Relaxed structures from a DFT study of the Ni-rich antiphase boundary on (1 0 0) with displacement vector 1/2[1 -1 1] in CsCl-type NiAl

They can include metastable forms and reference structures, such as a clean host or a free molecule. Learned potentials proposed many of the starting structures, and made any amorphous part.

The faulted cell (Al12Ni14), relaxed in r2SCAN:
{"group": "P2/m", "cell": {"a": 2.864, "b": 2.864, "c": 36.841, "beta": 90.0}, "sites": [["Al", "2m", 0.0001, 0, 0.4611], ["Al", "2m", 0.0001, 0, 0.3052], ["Al", "2m", 0.0001, 0, 0.3835], ["Al", "2n", 0.4998, 0.5, 0.8052], ["Al", "2n", 0.4999, 0.5, 0.8835], ["Al", "2n", 0.4999, 0.5, 0.9611], ["Ni", "1a", 0, 0, 0], ["Ni", "1h", 0.5, 0.5, 0.5], ["Ni", "2m", 0.0001, 0, 0.078], ["Ni", "2m", 0.0002, 0, 0.155], ["Ni", "2m", 0.0002, 0, 0.2304], ["Ni", "2n", 0.4999, 0.5, 0.6549], ["Ni", "2n", 0.4999, 0.5, 0.578], ["Ni", "2n", 0.4999, 0.5, 0.7304]]}
